Relaxed structures: P4/mmm FeNi(100) on P21/m Zn3Mo2O9(001)

6 cells of FeNi(100) on 1 of Zn3Mo2O9(001), with [001] along [010]; the film is strained by +3.0% and +0.3% in the plane and −1.8% along its normal. The learned potential PET-MAD placed the film on the substrate, for up to three pairs of terminations. DFT then relaxed up to 6 Å on each side of the interface, with the rest of the substrate held and the rest of the film rigid, and the same atoms of each slab alone.

The interface (30 Fe, 12 Mo, 30 Ni, 54 O and 18 Zn atoms), relaxed in r2SCAN+rVV10:
144
Lattice="7.0909 0 0 0 7.7214 0 0 0 46.08" pbc="T T F"
O 5.316 3.381 6.585
Zn 3.543 3.959 6.742
Zn 7.089 3.959 6.743
O 1.771 4.559 6.661
O 5.312 0.161 7.712
Zn 5.316 2.074 8.016
O 0.332 2.291 8.015
O 3.212 2.291 8.017
O 3.875 5.458 8.227
O 6.758 5.463 8.222
Zn 1.77 5.648 8.264
O 1.772 7.57 8.419
Mo 5.315 6.405 8.655
Mo 1.772 1.564 8.757
O 5.317 2.199 9.983
O 1.774 5.049 10.144
O 5.317 6.798 10.365
O 1.771 1.802 10.491
Mo 5.318 2.426 11.717
Mo 1.773 5.428 11.854
O 5.318 4.16 12.011
Zn 5.318 6.088 12.185
O 0.34 6.386 12.294
O 3.205 6.386 12.294
Zn 1.773 1.994 12.42
O 3.886 1.674 12.459
O 6.75 1.674 12.459
O 1.773 3.917 12.763
Zn 0 0.067 13.941
Zn 3.545 0.067 13.941
O 5.318 7.024 13.895
O 1.773 0.83 13.987
O 5.318 3.938 15.119
O 0.341 6.18 15.422
O 3.205 6.18 15.422
Zn 5.318 5.861 15.462
O 3.886 1.468 15.587
O 6.751 1.468 15.587
Zn 1.773 1.767 15.697
O 1.773 3.695 15.871
Mo 5.318 2.427 16.028
Mo 1.773 5.428 16.164
O 5.318 5.999 17.398
O 1.773 1.165 17.555
O 5.318 2.796 17.746
O 1.773 5.683 17.902
Mo 5.318 6.253 19.136
Mo 1.773 1.534 19.272
O 5.318 0.266 19.429
Zn 5.318 2.194 19.603
O 0.34 2.492 19.713
O 3.205 2.492 19.713
Zn 1.773 5.821 19.838
O 3.886 5.502 19.878
O 6.75 5.502 19.878
O 1.773 0.023 20.181
O 5.318 3.13 21.313
Zn 0 3.894 21.359
Zn 3.545 3.894 21.359
O 1.773 4.658 21.406
O 5.318 0.044 22.538
O 0.341 2.164 22.724
O 3.2 2.169 22.735
Zn 5.316 1.945 22.826
O 3.884 5.29 23.02
O 6.753 5.29 23.024
Zn 1.773 5.466 23.235
O 1.772 7.418 23.328
Mo 5.317 6.246 23.441
Mo 1.769 1.442 23.49
O 5.313 2.784 24.581
O 1.778 4.86 25.103
O 5.312 6.661 25.144
O 1.756 1.831 25.199
Mo 5.314 2.795 26.317
Mo 1.784 5.31 26.814
O 6.564 1.427 26.923
O 4.029 1.456 26.933
O 3.975 4.041 26.934
O 6.666 4.019 26.934
Zn 5.328 7.341 26.916
Zn 1.791 1.834 27.077
O 0.462 6.626 27.112
O 3.092 6.636 27.114
Fe 3.847 5.437 28.461
Fe 6.802 5.427 28.458
Fe 0.045 0.405 28.578
Fe 3.516 0.401 28.586
Fe 0.018 3.016 28.592
Fe 3.54 3.026 28.596
Ni 1.778 4.357 29.637
Ni 1.778 1.722 29.68
Ni 5.327 6.875 29.716
Ni 5.324 1.714 29.829
Ni 1.778 6.852 29.787
Ni 5.325 4.22 29.888
Fe 0.011 0.444 30.997
Fe 3.546 0.442 31
Fe 0.037 3.02 31.034
Fe 3.52 3.019 31.034
Fe 0.011 5.585 30.985
Fe 3.546 5.584 30.984
Ni 1.778 1.728 32.234
Ni 1.778 4.318 32.221
Ni 5.324 6.879 32.229
Ni 5.324 1.732 32.271
Ni 5.323 4.309 32.288
Ni 1.778 6.882 32.251
Fe 0.001 0.444 33.502
Fe 3.554 0.444 33.502
Fe 0.014 3.024 33.505
Fe 3.542 3.024 33.506
Fe 0.003 5.597 33.5
Fe 3.553 5.598 33.499
Ni 1.778 1.739 34.742
Ni 5.323 1.739 34.742
Ni 1.778 4.313 34.742
Ni 5.323 4.313 34.742
Ni 1.778 6.887 34.742
Ni 5.323 6.887 34.742
Fe 0.005 0.452 35.968
Fe 3.55 0.452 35.968
Fe 0.005 3.026 35.968
Fe 3.55 3.026 35.968
Fe 0.005 5.6 35.968
Fe 3.55 5.6 35.968
Ni 1.778 1.739 37.194
Ni 5.323 1.739 37.194
Ni 1.778 4.313 37.194
Ni 5.323 4.313 37.194
Ni 1.778 6.887 37.194
Ni 5.323 6.887 37.194
Fe 0.005 0.452 38.421
Fe 3.55 0.452 38.421
Fe 0.005 3.026 38.421
Fe 3.55 3.026 38.421
Fe 0.005 5.6 38.421
Fe 3.55 5.6 38.421
Ni 1.778 1.739 39.647
Ni 5.323 1.739 39.647
Ni 1.778 4.313 39.647
Ni 5.323 4.313 39.647
Ni 1.778 6.887 39.647
Ni 5.323 6.887 39.647

The slab of P21/m Zn3Mo2O9(001) alone (12 Mo, 54 O and 18 Zn atoms), relaxed in r2SCAN+rVV10:
84
Lattice="7.0909 0 0 0 7.7214 0 0 0 34.56" pbc="T T F"
O 5.316 3.381 6.776
Zn 3.543 3.959 6.932
Zn 7.089 3.959 6.933
O 1.771 4.559 6.851
O 5.312 0.161 7.902
Zn 5.316 2.074 8.206
O 0.332 2.291 8.205
O 3.212 2.291 8.207
O 3.875 5.458 8.418
O 6.758 5.463 8.412
Zn 1.77 5.648 8.454
O 1.772 7.57 8.609
Mo 5.315 6.405 8.845
Mo 1.772 1.564 8.947
O 5.317 2.199 10.173
O 1.774 5.049 10.334
O 5.317 6.798 10.555
O 1.771 1.802 10.681
Mo 5.318 2.426 11.907
Mo 1.773 5.428 12.044
O 5.318 4.16 12.201
Zn 5.318 6.088 12.375
O 0.34 6.386 12.484
O 3.205 6.386 12.484
O 3.886 1.674 12.649
O 6.75 1.674 12.649
Zn 1.773 1.994 12.61
O 1.773 3.917 12.953
Zn 0 0.067 14.131
Zn 3.545 0.067 14.131
O 5.318 7.024 14.085
O 1.773 0.83 14.177
O 5.318 3.938 15.309
O 0.341 6.18 15.612
O 3.205 6.18 15.612
Zn 5.318 5.861 15.652
O 3.886 1.468 15.777
O 6.751 1.468 15.777
Zn 1.773 1.767 15.887
O 1.773 3.695 16.061
Mo 5.318 2.427 16.218
Mo 1.773 5.428 16.355
O 5.318 5.999 17.588
O 1.773 1.165 17.745
O 5.318 2.796 17.936
O 1.773 5.683 18.092
Mo 5.318 6.253 19.326
Mo 1.773 1.534 19.463
O 5.318 0.266 19.62
Zn 5.318 2.194 19.793
O 0.34 2.492 19.903
O 3.205 2.492 19.903
Zn 1.773 5.821 20.028
O 3.886 5.502 20.068
O 6.75 5.502 20.068
O 1.773 0.023 20.371
O 5.318 3.13 21.503
Zn 0 3.894 21.549
Zn 3.545 3.894 21.549
O 1.773 4.658 21.596
O 5.318 0.044 22.728
O 0.336 2.24 22.949
O 3.209 2.238 22.945
Zn 5.318 1.975 23.087
O 3.892 5.281 23.215
O 6.744 5.281 23.215
Zn 1.773 5.519 23.36
O 1.77 7.456 23.35
Mo 1.772 1.461 23.642
Mo 5.318 6.256 23.628
O 5.317 2.125 25.032
O 1.773 5.056 25.258
O 5.319 6.661 25.341
O 1.775 1.704 25.371
Mo 5.318 2.252 26.789
Mo 1.773 5.327 26.999
Zn 5.319 5.886 27.1
O 5.319 3.971 27.18
Zn 1.773 1.912 27.262
O 3.804 1.561 27.436
O 6.834 1.56 27.434
O 0.251 6.155 27.44
O 3.295 6.154 27.441
O 1.773 3.753 27.797

The strained slab of P4/mmm FeNi(100) alone (30 Fe and 30 Ni atoms), relaxed in r2SCAN+rVV10:
60
Lattice="7.0909 0 0 0 7.7214 0 0 0 25.6" pbc="T T F"
Fe 0.018 0.239 7.315
Fe 3.564 0.239 7.315
Fe 0.018 2.813 7.315
Fe 3.564 2.813 7.315
Fe 0.018 5.386 7.315
Fe 3.564 5.386 7.315
Ni 1.791 1.526 8.408
Ni 5.337 1.526 8.408
Ni 1.791 4.1 8.408
Ni 5.337 4.1 8.408
Ni 1.791 6.673 8.408
Ni 5.337 6.673 8.408
Fe 0.019 0.239 9.665
Fe 3.564 0.239 9.665
Fe 0.019 2.812 9.665
Fe 3.564 2.812 9.665
Fe 0.019 5.386 9.665
Fe 3.564 5.386 9.665
Ni 1.791 1.526 10.92
Ni 5.337 1.526 10.92
Ni 1.791 4.099 10.92
Ni 5.337 4.099 10.92
Ni 1.791 6.673 10.92
Ni 5.337 6.673 10.92
Fe 0.019 0.239 12.188
Fe 3.564 0.239 12.188
Fe 0.019 2.812 12.188
Fe 3.564 2.812 12.188
Fe 0.019 5.386 12.188
Fe 3.564 5.386 12.188
Ni 1.791 1.525 13.413
Ni 5.337 1.525 13.413
Ni 1.791 4.099 13.413
Ni 5.337 4.099 13.413
Ni 1.791 6.673 13.413
Ni 5.337 6.673 13.413
Fe 0.019 0.238 14.639
Fe 3.564 0.238 14.639
Fe 0.019 2.812 14.639
Fe 3.564 2.812 14.639
Fe 0.019 5.386 14.639
Fe 3.564 5.386 14.639
Ni 1.791 1.525 15.866
Ni 5.337 1.525 15.866
Ni 1.791 4.099 15.866
Ni 5.337 4.099 15.866
Ni 1.791 6.673 15.866
Ni 5.337 6.673 15.866
Fe 0.019 0.238 17.092
Fe 3.564 0.238 17.092
Fe 0.019 2.812 17.092
Fe 3.564 2.812 17.092
Fe 0.019 5.386 17.092
Fe 3.564 5.386 17.092
Ni 1.791 1.525 18.318
Ni 5.337 1.525 18.318
Ni 1.791 4.099 18.318
Ni 5.337 4.099 18.318
Ni 1.791 6.673 18.318
Ni 5.337 6.673 18.318

The interface (30 Fe, 12 Mo, 30 Ni, 54 O and 18 Zn atoms), relaxed in r2SCAN+rVV10:
144
Lattice="7.0909 0 0 0 7.7214 0 0 0 48" pbc="T T F"
O 1.774 5.267 7.295
O 5.31 1.805 7.356
O 5.32 4.227 8.798
Mo 5.317 2.444 8.914
Mo 1.773 5.644 8.933
O 0.24 6.542 9.339
O 3.308 6.542 9.34
Zn 5.317 5.953 9.509
O 3.802 1.856 9.736
O 6.835 1.854 9.73
O 1.773 4.128 9.87
Zn 1.772 2.271 9.974
Zn 3.556 0.105 11.041
Zn 7.076 0.112 11.039
O 5.318 7.033 11.104
O 1.774 0.823 11.233
O 5.316 3.938 12.302
O 0.345 6.164 12.609
O 3.201 6.163 12.608
Zn 5.317 5.869 12.669
O 3.889 1.473 12.794
O 6.748 1.477 12.789
Zn 1.773 1.754 12.934
O 1.773 3.695 13.067
Mo 5.318 2.427 13.224
Mo 1.773 5.428 13.361
O 5.318 5.999 14.594
O 1.773 1.165 14.751
O 5.318 2.796 14.942
O 1.773 5.683 15.099
Mo 5.318 6.253 16.332
Mo 1.773 1.534 16.469
O 5.318 0.266 16.626
Zn 5.318 2.194 16.8
O 0.34 2.492 16.909
O 3.205 2.492 16.909
Zn 1.773 5.821 17.035
O 3.886 5.502 17.074
O 6.75 5.502 17.074
O 1.773 0.023 17.378
O 5.318 3.13 18.51
Zn 0 3.894 18.556
Zn 3.545 3.894 18.556
O 1.773 4.658 18.602
O 5.318 0.044 19.734
O 0.341 2.286 20.037
O 3.205 2.286 20.037
Zn 5.318 1.967 20.077
O 3.886 5.296 20.202
O 6.751 5.296 20.202
Zn 1.773 5.594 20.312
O 1.773 7.522 20.486
Mo 5.318 6.254 20.643
Mo 1.773 1.534 20.779
O 5.318 2.105 22.013
O 1.773 4.992 22.169
O 5.318 6.623 22.361
O 1.773 1.789 22.517
Mo 5.318 2.359 23.751
O 5.319 4.108 23.894
Mo 1.773 5.361 23.887
Zn 5.318 6.015 24.182
Zn 1.768 1.917 24.442
O 0.345 6.301 24.375
O 3.197 6.311 24.362
O 3.882 1.615 24.498
O 6.753 1.615 24.501
O 1.784 3.845 24.778
O 5.313 6.954 25.873
Zn 3.566 0.02 25.998
Zn 7.067 0.013 26.019
O 1.773 0.744 26.007
O 5.308 3.638 26.565
Zn 5.321 5.522 27.211
Zn 1.778 1.804 27.641
O 3.875 1.38 27.72
O 6.745 1.357 27.727
O 0.064 6.23 27.792
O 3.461 6.159 27.778
Mo 5.322 2.509 27.95
O 1.581 3.716 27.851
Mo 1.748 5.489 28.24
O 5.349 4.3 28.924
O 1.79 0.219 29.009
Fe 0.058 1.131 29.702
Fe 3.522 1.133 29.708
Fe 3.69 6.355 29.724
Fe 6.974 6.362 29.748
Fe 0.01 3.707 29.844
Fe 3.621 3.72 29.902
Ni 1.801 5.065 30.882
Ni 5.355 2.381 30.975
Ni 1.807 2.482 31.008
Ni 5.352 5.027 31.048
Ni 1.794 7.632 30.963
Ni 5.334 7.623 30.965
Fe 0.037 1.161 32.232
Fe 3.564 1.163 32.231
Fe 0.047 3.75 32.228
Fe 0.04 6.343 32.233
Fe 3.559 6.34 32.22
Fe 3.56 3.747 32.25
Ni 1.802 5.039 33.448
Ni 1.8 2.465 33.483
Ni 5.349 2.458 33.462
Ni 5.348 5.035 33.471
Ni 1.801 7.612 33.462
Ni 5.344 7.61 33.467
Fe 0.023 1.168 34.726
Fe 3.58 1.171 34.725
Fe 0.026 3.748 34.734
Fe 3.577 3.748 34.742
Fe 0.028 6.322 34.726
Fe 3.575 6.322 34.724
Ni 1.801 2.459 35.959
Ni 5.347 2.459 35.959
Ni 1.801 5.032 35.959
Ni 5.347 5.032 35.959
Ni 1.801 7.606 35.959
Ni 5.347 7.606 35.959
Fe 0.029 1.172 37.185
Fe 3.574 1.172 37.185
Fe 0.029 3.746 37.185
Fe 3.574 3.746 37.185
Fe 0.029 6.319 37.185
Fe 3.574 6.319 37.185
Ni 1.801 2.459 38.412
Ni 5.347 2.459 38.412
Ni 1.801 5.032 38.412
Ni 5.347 5.032 38.412
Ni 1.801 7.606 38.412
Ni 5.347 7.606 38.412
Fe 0.029 1.172 39.638
Fe 3.574 1.172 39.638
Fe 0.029 3.746 39.638
Fe 3.574 3.746 39.638
Fe 0.029 6.319 39.638
Fe 3.574 6.319 39.638
Ni 1.801 2.459 40.864
Ni 5.347 2.459 40.864
Ni 1.801 5.032 40.864
Ni 5.347 5.032 40.864
Ni 1.801 7.606 40.864
Ni 5.347 7.606 40.864

The slab of P21/m Zn3Mo2O9(001) alone (12 Mo, 54 O and 18 Zn atoms), relaxed in r2SCAN+rVV10:
84
Lattice="7.0909 0 0 0 7.7214 0 0 0 35.84" pbc="T T F"
O 1.774 5.267 6.647
O 5.31 1.805 6.709
O 5.32 4.227 8.151
Mo 5.317 2.444 8.266
Mo 1.773 5.644 8.286
O 0.24 6.542 8.692
O 3.308 6.542 8.693
Zn 5.317 5.953 8.862
O 3.802 1.856 9.089
O 6.835 1.854 9.083
O 1.773 4.128 9.223
Zn 1.772 2.271 9.327
Zn 3.556 0.105 10.394
Zn 7.076 0.112 10.392
O 5.318 7.033 10.457
O 1.774 0.823 10.586
O 5.316 3.938 11.655
Zn 5.317 5.869 12.022
O 0.345 6.164 11.962
O 3.201 6.163 11.96
O 3.889 1.473 12.147
O 6.748 1.477 12.142
Zn 1.773 1.754 12.287
O 1.773 3.695 12.42
Mo 5.318 2.427 12.577
Mo 1.773 5.428 12.714
O 5.318 5.999 13.947
O 1.773 1.165 14.104
O 5.318 2.796 14.295
O 1.773 5.683 14.451
Mo 5.318 6.253 15.685
Mo 1.773 1.534 15.822
O 5.318 0.266 15.979
Zn 5.318 2.194 16.152
O 0.34 2.492 16.262
O 3.205 2.492 16.262
O 3.886 5.502 16.427
O 6.75 5.502 16.427
Zn 1.773 5.821 16.387
O 1.773 0.023 16.73
O 5.318 3.13 17.862
Zn 0 3.894 17.909
Zn 3.545 3.894 17.909
O 1.773 4.658 17.955
O 5.318 0.044 19.087
Zn 5.318 1.967 19.43
O 0.341 2.286 19.39
O 3.205 2.286 19.39
O 3.886 5.296 19.555
O 6.751 5.296 19.555
Zn 1.773 5.594 19.665
O 1.773 7.522 19.838
Mo 5.318 6.254 19.995
Mo 1.773 1.534 20.132
O 5.318 2.105 21.366
O 1.773 4.992 21.522
O 5.318 6.623 21.713
O 1.773 1.789 21.87
Mo 5.318 2.359 23.103
Mo 1.773 5.361 23.24
O 5.319 4.096 23.419
Zn 5.318 6.037 23.525
O 0.348 6.324 23.67
O 3.197 6.323 23.67
Zn 1.773 1.922 23.793
O 3.892 1.617 23.852
O 6.744 1.617 23.852
O 1.772 3.854 24.17
O 5.317 6.966 25.226
O 1.772 0.754 25.357
Zn 0.012 7.678 25.416
Zn 3.531 7.676 25.416
Zn 5.317 5.517 26.476
O 5.316 3.665 26.625
O 0.267 5.937 26.718
O 3.276 5.937 26.716
Zn 1.772 1.819 26.959
O 3.79 1.24 27.125
O 6.844 1.241 27.124
Mo 5.317 2.141 27.549
Mo 1.772 5.334 27.542
O 1.771 3.551 27.646
O 1.772 5.955 29.107
O 5.317 2.506 29.19

The interface (30 Fe, 12 Mo, 30 Ni, 54 O and 18 Zn atoms), relaxed in r2SCAN+rVV10:
144
Lattice="7.0909 0 0 0 7.7214 0 0 0 48" pbc="T T F"
O 5.319 0.203 7.292
O 0.253 2.396 7.645
O 3.292 2.394 7.638
O 3.792 5.528 7.643
O 6.844 5.529 7.646
Zn 5.316 2.044 7.824
O 1.771 7.71 7.872
Zn 1.771 5.798 7.985
Mo 5.317 6.35 8.087
Mo 1.773 1.704 8.279
O 5.31 2.271 9.716
O 1.778 5.024 9.743
O 5.315 6.626 9.828
O 1.776 1.819 10.039
Mo 5.319 2.496 11.445
Mo 1.774 5.426 11.455
O 5.325 4.222 11.743
Zn 5.318 6.159 11.723
O 0.344 6.393 11.868
O 3.205 6.393 11.87
Zn 1.773 1.985 11.987
O 3.878 1.727 12.14
O 6.761 1.722 12.132
O 1.773 3.917 12.355
Zn 0 0.067 13.533
Zn 3.545 0.067 13.533
O 5.318 7.024 13.487
O 1.773 0.83 13.579
O 5.318 3.938 14.711
O 0.341 6.18 15.015
O 3.205 6.18 15.015
Zn 5.318 5.861 15.054
O 3.886 1.468 15.18
O 6.751 1.468 15.18
Zn 1.773 1.767 15.289
O 1.773 3.695 15.463
Mo 5.318 2.427 15.62
Mo 1.773 5.428 15.757
O 5.318 5.999 16.991
O 1.773 1.165 17.147
O 5.318 2.796 17.338
O 1.773 5.683 17.495
Mo 5.318 6.253 18.728
Mo 1.773 1.534 18.865
O 5.318 0.266 19.022
Zn 5.318 2.194 19.196
O 0.34 2.492 19.305
O 3.205 2.492 19.305
Zn 1.773 5.821 19.431
O 3.886 5.502 19.47
O 6.75 5.502 19.47
O 1.773 0.023 19.774
O 5.318 3.13 20.906
Zn 0 3.894 20.952
Zn 3.545 3.894 20.952
O 1.773 4.658 20.998
O 5.318 0.044 22.13
O 0.341 2.286 22.433
O 3.205 2.286 22.433
Zn 5.318 1.967 22.473
O 3.886 5.296 22.598
O 6.751 5.296 22.598
Zn 1.773 5.594 22.708
O 1.773 7.522 22.882
Mo 5.318 6.254 23.039
Mo 1.773 1.534 23.175
O 5.317 1.708 24.36
O 1.773 5.135 24.7
O 5.318 6.718 24.728
O 1.773 1.875 24.898
O 5.324 4.18 25.607
Mo 5.319 2.467 25.928
Mo 1.773 5.618 26.386
Zn 5.319 5.95 26.497
O 0.312 6.575 26.719
O 3.233 6.574 26.719
Zn 1.773 2.237 26.796
O 3.883 1.947 26.858
O 6.755 1.942 26.858
O 1.772 4.142 27.482
O 1.774 0.858 28.157
O 5.318 5.307 28.238
Zn 3.707 0.336 28.271
Zn 6.931 0.336 28.272
Fe 1.773 4.222 29.569
Fe 5.318 4.181 29.691
Fe 5.318 6.608 29.669
Fe 5.318 1.55 29.878
Fe 1.773 1.743 29.877
Fe 1.773 6.73 29.889
Ni 3.554 0.301 30.924
Ni 7.082 0.301 30.924
Ni 3.573 2.909 30.91
Ni 7.064 2.909 30.91
Ni 0.003 5.462 30.936
Ni 3.543 5.462 30.937
Fe 1.773 4.16 32.099
Fe 1.773 1.603 32.222
Fe 5.318 1.636 32.219
Fe 5.318 4.213 32.192
Fe 1.773 6.737 32.209
Fe 5.318 6.754 32.187
Ni 3.554 0.325 33.429
Ni 7.083 0.325 33.429
Ni 0.003 2.905 33.427
Ni 3.542 2.905 33.427
Ni 0.012 5.467 33.434
Ni 3.533 5.467 33.434
Fe 1.773 1.613 34.692
Fe 5.318 1.61 34.703
Fe 1.773 4.188 34.665
Fe 5.318 4.188 34.679
Fe 5.318 6.747 34.684
Fe 1.773 6.765 34.706
Ni 0 0.327 35.926
Ni 3.546 0.327 35.926
Ni 0 2.901 35.926
Ni 3.546 2.901 35.926
Ni 0 5.474 35.926
Ni 3.546 5.474 35.926
Fe 1.773 1.614 37.153
Fe 5.318 1.614 37.153
Fe 1.773 4.188 37.153
Fe 5.318 4.188 37.153
Fe 1.773 6.761 37.153
Fe 5.318 6.761 37.153
Ni 0 0.327 38.379
Ni 3.546 0.327 38.379
Ni 0 2.901 38.379
Ni 3.546 2.901 38.379
Ni 0 5.474 38.379
Ni 3.546 5.474 38.379
Fe 1.773 1.614 39.605
Fe 5.318 1.614 39.605
Fe 1.773 4.188 39.605
Fe 5.318 4.188 39.605
Fe 1.773 6.761 39.605
Fe 5.318 6.761 39.605
Ni 0 0.327 40.831
Ni 3.546 0.327 40.831
Ni 0 2.901 40.831
Ni 3.546 2.901 40.831
Ni 0 5.474 40.831
Ni 3.546 5.474 40.831

The slab of P21/m Zn3Mo2O9(001) alone (12 Mo, 54 O and 18 Zn atoms), relaxed in r2SCAN+rVV10:
84
Lattice="7.0909 0 0 0 7.7214 0 0 0 34.56" pbc="T T F"
O 5.319 0.203 6.773
O 0.253 2.396 7.126
O 3.292 2.394 7.119
O 3.792 5.528 7.124
O 6.844 5.529 7.127
Zn 5.316 2.044 7.305
O 1.771 7.71 7.353
Zn 1.771 5.798 7.466
Mo 5.317 6.35 7.568
Mo 1.773 1.704 7.76
O 5.31 2.271 9.197
O 1.778 5.024 9.224
O 5.315 6.626 9.309
O 1.776 1.819 9.52
Mo 5.319 2.496 10.926
Mo 1.774 5.426 10.936
O 5.325 4.222 11.224
Zn 5.318 6.159 11.204
O 0.344 6.393 11.349
O 3.205 6.393 11.351
Zn 1.773 1.985 11.468
O 3.878 1.727 11.621
O 6.761 1.722 11.613
O 1.773 3.917 11.836
Zn 0 0.067 13.014
Zn 3.545 0.067 13.014
O 5.318 7.024 12.968
O 1.773 0.83 13.061
O 5.318 3.938 14.193
Zn 5.318 5.861 14.536
O 0.341 6.18 14.496
O 3.205 6.18 14.496
O 3.886 1.468 14.661
O 6.751 1.468 14.661
Zn 1.773 1.767 14.77
O 1.773 3.695 14.944
Mo 5.318 2.427 15.101
Mo 1.773 5.428 15.238
O 5.318 5.999 16.471
O 1.773 1.165 16.628
O 5.318 2.796 16.819
O 1.773 5.683 16.976
Mo 5.318 6.253 18.209
Mo 1.773 1.534 18.346
O 5.318 0.266 18.503
Zn 5.318 2.194 18.677
O 0.34 2.492 18.786
O 3.205 2.492 18.786
Zn 1.773 5.821 18.912
O 3.886 5.502 18.951
O 6.75 5.502 18.951
O 1.773 0.023 19.255
O 5.318 3.13 20.387
Zn 0 3.894 20.433
Zn 3.545 3.894 20.433
O 1.773 4.658 20.479
O 5.318 0.044 21.611
O 0.341 2.286 21.914
O 3.205 2.286 21.914
Zn 5.318 1.967 21.954
O 3.886 5.296 22.079
O 6.751 5.296 22.079
Zn 1.773 5.594 22.189
O 1.773 7.522 22.363
Mo 5.318 6.254 22.52
Mo 1.773 1.534 22.657
O 5.319 2.155 23.88
O 1.775 4.884 24.015
O 5.319 6.633 24.232
O 1.773 1.783 24.391
Mo 5.321 2.4 25.611
Mo 1.775 5.271 25.726
O 5.322 4.117 25.952
Zn 5.321 6.044 26.112
O 0.341 6.23 26.154
O 3.21 6.229 26.154
O 3.885 1.657 26.348
O 6.757 1.656 26.346
Zn 1.775 1.877 26.358
O 1.774 3.795 26.672
Zn 0.001 0.002 27.625
Zn 3.549 0.002 27.625
O 5.321 7.111 27.729
O 1.775 0.585 27.803
